Relaxed structures: Fm-3m YSe(100) on F-43m GaSb(100)

9 cells of YSe(100) on 8 of GaSb(100), with [01-1] along [001]; the film is strained by +0.3% and +0.3% in the plane and +0.2% along its normal. The learned potential PET-MAD placed the film on the substrate, for up to three pairs of terminations. DFT then relaxed up to 6 Å on each side of the interface, with the rest of the substrate held and the rest of the film rigid, and the same atoms of each slab alone.

The interface (64 Ga, 64 Sb, 45 Se and 45 Y atoms), relaxed in r2SCAN+rVV10:
218
Lattice="8.6404 8.6404 0 -8.6404 8.6404 0 0 0 50.4" pbc="T T F"
Ga -4.312 4.32 6.885
Ga -8.632 8.64 6.885
Ga 0.008 8.64 6.885
Ga -4.312 12.96 6.885
Sb -1.821 4.32 7.001
Sb 1.836 4.323 7.005
Sb -6.141 8.64 7.001
Sb -2.484 8.643 7.005
Sb 2.5 8.64 7.001
Sb 6.156 8.643 7.005
Sb -1.82 12.96 7.001
Sb 1.836 12.963 7.005
Ga -2.161 2.16 8.611
Ga 2.159 2.159 8.608
Ga -6.481 6.48 8.611
Ga -2.162 6.48 8.608
Ga 2.159 6.48 8.611
Ga 6.479 6.48 8.608
Ga -2.161 10.801 8.611
Ga 2.159 10.8 8.608
Sb 0 2.151 10.182
Sb -4.32 6.472 10.182
Sb -0.001 6.491 10.182
Sb 4.321 6.472 10.182
Sb -4.321 10.811 10.182
Sb 0 10.792 10.182
Sb 4.319 10.811 10.182
Sb -0.001 15.131 10.182
Ga 0 0 11.701
Ga -4.32 4.32 11.701
Ga 0 4.32 11.701
Ga 4.32 4.32 11.701
Ga -4.32 8.64 11.701
Ga 0 8.64 11.701
Ga 4.32 8.64 11.701
Ga 0 12.961 11.701
Sb -2.16 4.32 13.228
Sb 2.16 4.32 13.228
Sb -6.48 8.64 13.228
Sb -2.16 8.64 13.228
Sb 2.16 8.64 13.228
Sb 6.48 8.64 13.228
Sb -2.16 12.961 13.228
Sb 2.16 12.961 13.228
Ga -2.16 2.16 14.756
Ga 2.16 2.16 14.756
Ga -6.48 6.48 14.756
Ga -2.16 6.48 14.756
Ga 2.16 6.48 14.756
Ga 6.48 6.48 14.756
Ga -2.16 10.8 14.756
Ga 2.16 10.8 14.756
Sb 0 2.16 16.283
Sb -4.32 6.48 16.283
Sb 0 6.48 16.283
Sb 4.32 6.48 16.283
Sb -4.32 10.8 16.283
Sb 0 10.801 16.283
Sb 4.32 10.801 16.283
Sb 0 15.121 16.283
Ga 0 0 17.811
Ga -4.32 4.32 17.811
Ga 0 4.32 17.811
Ga 4.32 4.32 17.811
Ga -4.32 8.64 17.811
Ga 0 8.64 17.811
Ga 4.32 8.64 17.811
Ga 0 12.961 17.811
Sb -2.16 4.32 19.338
Sb 2.16 4.32 19.338
Sb -6.48 8.64 19.338
Sb -2.16 8.64 19.338
Sb 2.16 8.64 19.338
Sb 6.48 8.64 19.338
Sb -2.16 12.961 19.338
Sb 2.16 12.961 19.338
Ga -2.16 2.16 20.866
Ga 2.16 2.16 20.866
Ga -6.48 6.48 20.866
Ga -2.16 6.48 20.866
Ga 2.16 6.48 20.866
Ga 6.48 6.48 20.866
Ga -2.16 10.8 20.866
Ga 2.16 10.8 20.866
Sb 0 2.16 22.393
Sb -4.32 6.48 22.393
Sb 0 6.48 22.393
Sb 4.32 6.48 22.393
Sb -4.32 10.8 22.393
Sb 0 10.801 22.393
Sb 4.32 10.801 22.393
Sb 0 15.121 22.393
Ga 0 0 23.92
Ga -4.32 4.32 23.92
Ga 0 4.32 23.92
Ga 4.32 4.32 23.92
Ga -4.32 8.64 23.92
Ga 0 8.64 23.92
Ga 4.32 8.64 23.92
Ga 0 12.961 23.92
Sb 2.143 4.323 25.438
Sb -2.143 4.37 25.433
Sb -6.469 8.577 25.358
Sb 6.47 8.703 25.354
Sb 2.144 12.915 25.434
Sb -2.142 12.957 25.436
Sb -2.183 8.635 25.554
Sb 2.183 8.646 25.552
Ga 6.472 6.567 26.822
Ga -6.471 10.714 26.827
Ga -2.11 2.185 26.883
Ga 2.114 15.095 26.892
Ga -2.229 6.421 27.123
Ga 2.163 6.424 27.095
Ga -2.161 10.858 27.095
Ga 2.23 10.86 27.117
Sb 0.038 1.84 28.402
Sb -0.042 15.459 28.399
Sb 4.498 6.259 28.507
Sb -4.491 11.014 28.509
Sb -4.557 6.219 28.577
Sb 4.559 11.053 28.564
Sb -0.05 6.55 28.691
Sb 0.055 10.737 28.688
Ga 0.957 4.124 29.286
Ga -0.935 13.166 29.283
Ga -3.851 8.617 29.43
Ga 3.862 8.657 29.427
Y -8.624 8.65 30.921
Y 2.843 2.972 31.295
Y -2.806 14.336 31.288
Y -5.65 5.827 31.543
Y 5.693 11.479 31.501
Y 0.112 5.774 31.685
Y -0.074 11.53 31.681
Se 5.843 8.597 31.826
Se -5.808 8.712 31.83
Se -2.786 5.719 31.887
Se 2.83 11.583 31.885
Se -0.057 2.834 31.973
Se 2.977 5.793 31.985
Se 0.021 8.652 31.956
Se -2.939 11.512 31.983
Se 0.095 14.469 31.97
Y -2.777 8.629 32.054
Y 2.817 8.678 32.061
Se -2.876 2.889 34.648
Se 2.881 2.898 34.672
Se -5.721 5.774 34.653
Se 0.036 5.757 34.718
Se -8.619 8.652 34.717
Se 0.007 11.548 34.717
Se -2.837 14.407 34.671
Y 0 2.864 34.806
Y -2.85 5.773 34.78
Y 2.926 5.798 34.815
Y -5.747 8.65 34.752
Se -2.878 8.641 34.835
Y 0.023 8.652 34.796
Se 2.922 8.664 34.838
Y 5.788 8.653 34.752
Y -2.883 11.508 34.814
Y 2.892 11.532 34.78
Y 0.046 14.441 34.805
Y -2.859 2.892 37.642
Se 0.021 2.892 37.642
Y -5.739 5.772 37.642
Se -2.859 5.772 37.642
Y 0.021 5.772 37.642
Se 2.901 5.772 37.642
Y -8.619 8.652 37.642
Se -5.739 8.652 37.642
Y -2.859 8.652 37.642
Se 0.021 8.652 37.642
Y 2.902 8.652 37.642
Se 5.782 8.652 37.642
Y -5.739 11.533 37.642
Se -2.859 11.533 37.642
Y 0.021 11.533 37.642
Se 2.901 11.533 37.642
Y -2.859 14.413 37.642
Se 0.021 14.413 37.642
Se -2.86 2.892 40.432
Se -5.74 5.772 40.432
Se 0.021 5.772 40.432
Se -8.62 8.652 40.432
Se -2.86 8.652 40.432
Se 2.901 8.652 40.432
Se -5.74 11.532 40.432
Se 0.021 11.532 40.432
Se -2.86 14.412 40.432
Y 0.021 2.89 40.576
Y -2.859 5.77 40.576
Y 2.901 5.77 40.576
Y -5.74 8.65 40.576
Y 0.021 8.651 40.576
Y 5.781 8.65 40.576
Y -2.859 11.531 40.576
Y 2.901 11.531 40.576
Y 0.021 14.411 40.576
Y -2.862 2.894 43.152
Y -5.742 5.775 43.152
Y 0.019 5.774 43.152
Y -8.622 8.655 43.152
Y -2.862 8.655 43.152
Y 2.899 8.655 43.152
Y -5.742 11.535 43.152
Y 0.018 11.535 43.152
Y -2.862 14.415 43.152
Se 0.018 2.894 43.545
Se -2.862 5.774 43.545
Se 2.898 5.774 43.545
Se -5.742 8.655 43.545
Se 0.018 8.655 43.545
Se 5.779 8.655 43.545
Se -2.862 11.535 43.545
Se 2.898 11.535 43.545
Se 0.018 14.415 43.545

The strained slab of Fm-3m YSe(100) alone (45 Se and 45 Y atoms), relaxed in r2SCAN+rVV10:
90
Lattice="8.6404 8.6404 0 -8.6404 8.6404 0 0 0 25.6" pbc="T T F"
Se 0.028 2.896 6.836
Se -2.852 5.777 6.836
Se 2.908 5.777 6.836
Se -5.732 8.657 6.836
Se 0.028 8.657 6.836
Se 5.788 8.657 6.836
Se -2.852 11.537 6.836
Se 2.908 11.537 6.836
Se 0.028 14.417 6.836
Y -2.852 2.896 7.286
Y -5.732 5.777 7.286
Y 0.028 5.777 7.286
Y -8.612 8.657 7.286
Y -2.852 8.657 7.286
Y 2.908 8.657 7.286
Y -5.732 11.537 7.286
Y 0.028 11.537 7.286
Y -2.852 14.417 7.286
Y 0.03 2.895 9.82
Y -2.85 5.775 9.82
Y 2.91 5.775 9.82
Y -5.73 8.655 9.82
Y 0.03 8.655 9.82
Y 5.79 8.655 9.82
Y -2.85 11.535 9.82
Y 2.91 11.535 9.82
Y 0.03 14.415 9.82
Se -2.85 2.895 10.023
Se -5.73 5.775 10.023
Se 0.03 5.775 10.023
Se -8.611 8.655 10.023
Se -2.85 8.655 10.023
Se 2.91 8.655 10.023
Se -5.73 11.535 10.023
Se 0.03 11.535 10.023
Se -2.85 14.415 10.023
Y -2.849 2.896 12.805
Se 0.031 2.896 12.805
Y -5.729 5.776 12.805
Se -2.849 5.776 12.805
Y 0.031 5.776 12.805
Se 2.911 5.776 12.805
Y -8.61 8.656 12.805
Se -5.729 8.656 12.805
Y -2.849 8.656 12.805
Se 0.031 8.656 12.805
Y 2.911 8.656 12.805
Se 5.791 8.656 12.805
Y -5.729 11.536 12.805
Se -2.849 11.536 12.805
Y 0.031 11.536 12.805
Se 2.911 11.536 12.805
Y -2.849 14.416 12.805
Se 0.031 14.416 12.805
Se -2.85 2.896 15.595
Se -5.73 5.776 15.595
Se 0.03 5.776 15.595
Se -8.61 8.656 15.595
Se -2.85 8.656 15.595
Se 2.91 8.656 15.595
Se -5.73 11.536 15.595
Se 0.03 11.536 15.595
Se -2.85 14.416 15.595
Y 0.03 2.894 15.739
Y -2.85 5.774 15.739
Y 2.91 5.774 15.739
Y -5.73 8.654 15.739
Y 0.03 8.654 15.739
Y 5.791 8.654 15.739
Y -2.85 11.534 15.739
Y 2.91 11.534 15.739
Y 0.03 14.415 15.739
Y -2.852 2.898 18.315
Y -5.732 5.778 18.315
Y 0.028 5.778 18.315
Y -8.612 8.658 18.315
Y -2.852 8.658 18.315
Y 2.908 8.658 18.315
Y -5.732 11.539 18.315
Y 0.028 11.539 18.315
Y -2.852 14.419 18.315
Se 0.028 2.898 18.708
Se -2.852 5.778 18.708
Se 2.908 5.778 18.708
Se -5.732 8.658 18.708
Se 0.028 8.658 18.708
Se 5.788 8.658 18.708
Se -2.852 11.538 18.708
Se 2.908 11.538 18.708
Se 0.028 14.419 18.708

The interface (64 Ga, 64 Sb, 45 Se and 45 Y atoms), relaxed in r2SCAN+rVV10:
218
Lattice="8.6404 8.6404 0 -8.6404 8.6404 0 0 0 51.84" pbc="T T F"
Sb 2.071 4.321 6.515
Sb -2.249 8.641 6.515
Sb 6.391 8.641 6.515
Sb 2.071 12.961 6.515
Ga 2.164 2.728 8.5
Ga 2.168 5.904 8.503
Ga -2.156 7.048 8.5
Ga 6.484 7.048 8.5
Ga -2.153 10.225 8.503
Ga 6.488 10.225 8.503
Ga 2.164 11.368 8.5
Ga 2.168 14.545 8.503
Sb 0.003 2.159 9.924
Sb -4.317 6.479 9.924
Sb 0.004 6.491 9.92
Sb 4.323 6.479 9.924
Sb -4.316 10.811 9.92
Sb 0.003 10.799 9.924
Sb 4.325 10.811 9.92
Sb 0.005 15.131 9.92
Ga -4.298 4.324 11.476
Ga -0.023 4.326 11.465
Ga -8.618 8.645 11.476
Ga -4.343 8.646 11.465
Ga 0.022 8.645 11.476
Ga 4.297 8.646 11.465
Ga -4.298 12.965 11.476
Ga -0.023 12.966 11.465
Sb -2.16 4.32 13.005
Sb 2.16 4.32 13.005
Sb -6.48 8.64 13.005
Sb -2.16 8.64 13.005
Sb 2.16 8.64 13.005
Sb 6.48 8.64 13.005
Sb -2.16 12.961 13.005
Sb 2.16 12.961 13.005
Ga -2.16 2.16 14.532
Ga 2.16 2.16 14.532
Ga -6.48 6.48 14.532
Ga -2.16 6.48 14.532
Ga 2.16 6.48 14.532
Ga 6.48 6.48 14.532
Ga -2.16 10.8 14.532
Ga 2.16 10.8 14.532
Sb 0 2.16 16.059
Sb -4.32 6.48 16.059
Sb 0 6.48 16.059
Sb 4.32 6.48 16.059
Sb -4.32 10.8 16.059
Sb 0 10.801 16.059
Sb 4.32 10.801 16.059
Sb 0 15.121 16.059
Ga 0 0 17.587
Ga -4.32 4.32 17.587
Ga 0 4.32 17.587
Ga 4.32 4.32 17.587
Ga -4.32 8.64 17.587
Ga 0 8.64 17.587
Ga 4.32 8.64 17.587
Ga 0 12.961 17.587
Sb -2.16 4.32 19.114
Sb 2.16 4.32 19.114
Sb -6.48 8.64 19.114
Sb -2.16 8.64 19.114
Sb 2.16 8.64 19.114
Sb 6.48 8.64 19.114
Sb -2.16 12.961 19.114
Sb 2.16 12.961 19.114
Ga -2.16 2.16 20.642
Ga 2.16 2.16 20.642
Ga -6.48 6.48 20.642
Ga -2.16 6.48 20.642
Ga 2.16 6.48 20.642
Ga 6.48 6.48 20.642
Ga -2.16 10.8 20.642
Ga 2.16 10.8 20.642
Sb 0 2.16 22.169
Sb -4.32 6.48 22.169
Sb 0 6.48 22.169
Sb 4.32 6.48 22.169
Sb -4.32 10.8 22.169
Sb 0 10.801 22.169
Sb 4.32 10.801 22.169
Sb 0 15.121 22.169
Ga 0 0 23.696
Ga -4.32 4.32 23.696
Ga 0 4.32 23.696
Ga 4.32 4.32 23.696
Ga -4.32 8.64 23.696
Ga 0 8.64 23.696
Ga 4.32 8.64 23.696
Ga 0 12.961 23.696
Sb -2.16 4.32 25.224
Sb 2.16 4.32 25.224
Sb -6.48 8.64 25.224
Sb -2.16 8.64 25.224
Sb 2.16 8.64 25.224
Sb 6.48 8.64 25.224
Sb -2.16 12.961 25.224
Sb 2.16 12.961 25.224
Ga -2.189 6.464 26.727
Ga 2.198 6.506 26.74
Ga -6.495 10.777 26.72
Ga 6.4 10.815 26.73
Ga -2.017 10.823 26.782
Ga 2.185 10.785 26.753
Ga -2.09 15.097 26.787
Ga 2.124 15.139 26.837
Sb -0.059 2.014 28.214
Sb -0.005 6.699 28.208
Sb -4.293 10.747 28.196
Sb -4.291 6.229 28.342
Sb 4.353 6.684 28.281
Sb 4.299 10.788 28.317
Sb 0.131 10.817 28.397
Sb -0.013 15.149 28.473
Ga -0.295 4.37 29.264
Ga -3.803 13.028 29.352
Ga -4.748 8.502 29.481
Ga -0.483 8.663 30.022
Ga 7.835 8.762 30.021
Ga 0.711 12.932 30.04
Ga 4.516 8.741 30.058
Ga 4.077 12.782 30.131
Sb 2.036 7.851 30.857
Sb -6.793 8.927 30.905
Sb -1.873 12.642 30.945
Sb -1.927 4.139 31.177
Y -0.092 15.189 31.966
Y 5.871 9.642 32.513
Y -0.017 9.454 32.821
Y 2.681 12.483 32.76
Y -2.92 6.426 33.411
Se 2.776 3.803 33.542
Y 2.787 6.768 33.517
Y -0.191 3.761 33.618
Se 5.738 6.794 33.604
Y -5.884 9.506 33.612
Se -2.956 9.454 33.606
Se -0.166 0.868 33.746
Se -5.872 6.532 33.666
Se -0.098 6.686 33.726
Se 2.86 9.737 33.72
Y -2.933 12.435 33.65
Se -0.002 12.346 33.755
Se -3.27 3.587 33.952
Se -2.987 6.651 36.43
Se -0.095 3.778 36.506
Y 2.797 3.79 36.498
Y -5.875 6.641 36.532
Se 2.798 6.684 36.479
Y 5.695 6.662 36.494
Se -5.861 9.53 36.515
Y -2.978 9.544 36.517
Se -0.098 9.535 36.48
Y 2.775 9.563 36.525
Se -2.973 12.427 36.526
Se -0.09 15.296 36.516
Y -0.11 0.89 36.563
Y -2.973 3.774 36.64
Y -0.095 6.654 36.569
Se 5.649 9.529 36.553
Y -0.106 12.425 36.56
Se 2.772 12.427 36.58
Se -0.1 0.899 39.418
Se -2.98 3.779 39.418
Y -0.1 3.779 39.418
Se 2.78 3.779 39.418
Se -5.861 6.659 39.418
Y -2.98 6.659 39.418
Se -0.1 6.659 39.418
Y 2.78 6.659 39.418
Se 5.66 6.659 39.418
Y -5.861 9.54 39.418
Se -2.98 9.54 39.418
Y -0.1 9.54 39.418
Se 2.78 9.54 39.418
Y 5.66 9.54 39.418
Y -2.98 12.42 39.418
Se -0.1 12.42 39.418
Y 2.78 12.42 39.418
Y -0.1 15.3 39.418
Se -0.101 3.779 42.208
Se -2.981 6.659 42.208
Se 2.779 6.659 42.208
Se -5.861 9.539 42.208
Se -0.101 9.539 42.208
Se 5.659 9.539 42.208
Se -2.981 12.419 42.208
Se 2.779 12.419 42.208
Se -0.101 15.299 42.208
Y -0.101 0.897 42.352
Y -2.981 3.777 42.352
Y 2.779 3.777 42.352
Y -5.861 6.657 42.352
Y -0.101 6.657 42.352
Y 5.66 6.657 42.352
Y -2.981 9.538 42.352
Y 2.779 9.538 42.352
Y -0.101 12.418 42.352
Y -0.103 3.781 44.928
Y -2.983 6.662 44.928
Y 2.777 6.662 44.928
Y -5.863 9.542 44.928
Y -0.103 9.542 44.928
Y 5.657 9.542 44.928
Y -2.983 12.422 44.928
Y 2.777 12.422 44.928
Y -0.103 15.302 44.928
Se -0.103 0.901 45.321
Se -2.983 3.781 45.321
Se 2.777 3.781 45.321
Se -5.864 6.661 45.321
Se -0.103 6.661 45.321
Se 5.657 6.661 45.321
Se -2.983 9.542 45.321
Se 2.777 9.542 45.321
Se -0.103 12.422 45.321
